Relaxed surfaces of Mn2AsTe (P-6m2)

Miller indices refer to the conventional cell with roughly a = 4.0 Å, c = 6.1 Å. A slab's termination, or an adsorbate's site, needn't be the most stable one. Unless it was free, the lattice is the bulk crystal's, which may come from another functional.

A (10-11) slab (12 As, 24 Mn and 12 Te atoms), relaxed in RPBE with the first 16 atoms held:
48
Lattice="7.942 0 0 0 14.0521 0 0 0 21.9131" pbc="T T F"
As 3.962 4.224 10.134
As 7.933 4.224 10.134
As 1.995 11.25 10.134
As 5.966 11.25 10.134
Mn 1.975 2.484 10.444
Mn 5.946 2.484 10.444
Mn 0.011 9.51 10.444
Mn 3.982 9.51 10.444
Te 3.949 0.452 10.597
Te 7.92 0.452 10.597
Te 2.008 7.478 10.597
Te 5.979 7.478 10.597
Mn 1.975 4.87 11.779
Mn 5.946 4.87 11.779
Mn 0.011 11.896 11.779
Mn 3.982 11.896 11.779
As 1.933 5.586 7.209
As 5.904 5.586 7.209
As 0.053 12.613 7.209
As 4.024 12.613 7.209
Te 1.949 2.113 7.51
Te 5.92 2.113 7.51
Te 0.037 9.139 7.51
Te 4.008 9.139 7.51
Mn 3.938 3.946 7.656
Mn 7.909 3.946 7.656
Mn 2.018 10.972 7.656
Mn 5.989 10.972 7.656
Mn -0.001 6.489 8.695
Mn 3.97 6.489 8.695
Mn 1.986 13.515 8.695
Mn 5.957 13.515 8.695
Mn 3.95 3.144 12.47
Mn 7.921 3.144 12.47
Mn 2.007 10.17 12.47
Mn 5.978 10.17 12.47
Mn 0.099 0.374 13.308
Mn 4.07 0.374 13.308
As 1.978 2.114 13.339
As 5.949 2.114 13.339
Mn 1.886 7.4 13.308
Mn 5.857 7.4 13.308
As 0.007 9.14 13.339
As 3.978 9.14 13.339
Te 3.879 5.488 13.864
Te 7.85 5.488 13.864
Te 2.077 12.514 13.864
Te 6.048 12.514 13.864

A (10-11) slab (12 As, 24 Mn and 12 Te atoms), relaxed in RPBE with the first 28 atoms held:
48
Lattice="7.942 0 0 0 14.0521 0 0 0 21.9131" pbc="T T F"
As 1.933 5.586 5.959
As 5.904 5.586 5.959
As 0.053 12.613 5.959
As 4.024 12.613 5.959
Te 1.949 2.113 6.26
Te 5.92 2.113 6.26
Te 0.037 9.139 6.26
Te 4.008 9.139 6.26
Mn 3.938 3.946 6.406
Mn 7.909 3.946 6.406
Mn 2.018 10.972 6.406
Mn 5.989 10.972 6.406
Mn -0.001 6.489 7.445
Mn 3.97 6.489 7.445
Mn 1.986 13.515 7.445
Mn 5.957 13.515 7.445
As 3.962 4.224 8.884
As 7.933 4.224 8.884
As 1.995 11.25 8.884
As 5.966 11.25 8.884
Mn 1.975 2.484 9.194
Mn 5.946 2.484 9.194
Mn 0.011 9.51 9.194
Mn 3.982 9.51 9.194
Te 3.949 0.452 9.347
Te 7.92 0.452 9.347
Te 2.008 7.478 9.347
Te 5.979 7.478 9.347
Mn 2.018 5.022 10.502
Mn 5.989 5.022 10.502
Mn 3.938 12.048 10.502
Mn 7.909 12.048 10.502
Mn 0.021 3.335 11.288
Mn 3.992 3.335 11.288
Mn 1.965 10.361 11.288
Mn 5.936 10.361 11.288
As 2.015 2.205 12.018
As 5.986 2.205 12.018
As 3.941 9.231 12.018
As 7.912 9.231 12.018
Mn 0.097 0.504 12.057
Mn 4.068 0.504 12.057
Mn 1.889 7.53 12.057
Mn 5.86 7.53 12.057
Te 3.896 5.638 12.657
Te 7.867 5.638 12.657
Te 2.061 12.664 12.657
Te 6.032 12.664 12.657

A (10-11) slab with O added as an adsorbate (12 As, 24 Mn, 1 O and 12 Te atoms, net moment 1.1 μB), relaxed in RPBE with the first 28 atoms held:
49
Lattice="7.942 0 0 0 14.0521 0 0 0 21.9131" pbc="T T F"
As 1.933 5.586 5.959
As 5.904 5.586 5.959
As 0.053 12.613 5.959
As 4.024 12.613 5.959
Te 1.949 2.113 6.26
Te 5.92 2.113 6.26
Te 0.037 9.139 6.26
Te 4.008 9.139 6.26
Mn 3.938 3.946 6.406
Mn 7.909 3.946 6.406
Mn 2.018 10.972 6.406
Mn 5.989 10.972 6.406
Mn -0.001 6.489 7.445
Mn 3.97 6.489 7.445
Mn 1.986 13.515 7.445
Mn 5.957 13.515 7.445
As 3.962 4.224 8.884
As 7.933 4.224 8.884
As 1.995 11.25 8.884
As 5.966 11.25 8.884
Mn 1.975 2.484 9.194
Mn 5.946 2.484 9.194
Mn 0.011 9.51 9.194
Mn 3.982 9.51 9.194
Te 3.949 0.452 9.347
Te 7.92 0.452 9.347
Te 2.008 7.478 9.347
Te 5.979 7.478 9.347
Mn 2.003 5.005 10.498
Mn 6.024 5.025 10.5
Mn 3.971 12.034 10.481
Mn 7.927 12.081 10.597
Mn 2.002 10.245 11.224
Mn 5.949 10.229 11.202
Mn 0.036 3.284 11.258
Mn 4.041 3.383 11.303
As 2.077 2.145 11.823
As 6.009 2.101 11.878
Mn 4.088 0.491 12.035
As 3.968 9.131 12.017
Mn 1.849 7.481 12.065
Mn 5.951 7.475 12.08
As 7.938 9.241 12.083
Mn 0.15 0.514 12.307
Te 2.16 12.543 12.566
Te 5.983 12.531 12.555
Te 3.918 5.649 12.67
Te 7.898 5.563 12.685
O 0.124 0.584 13.947
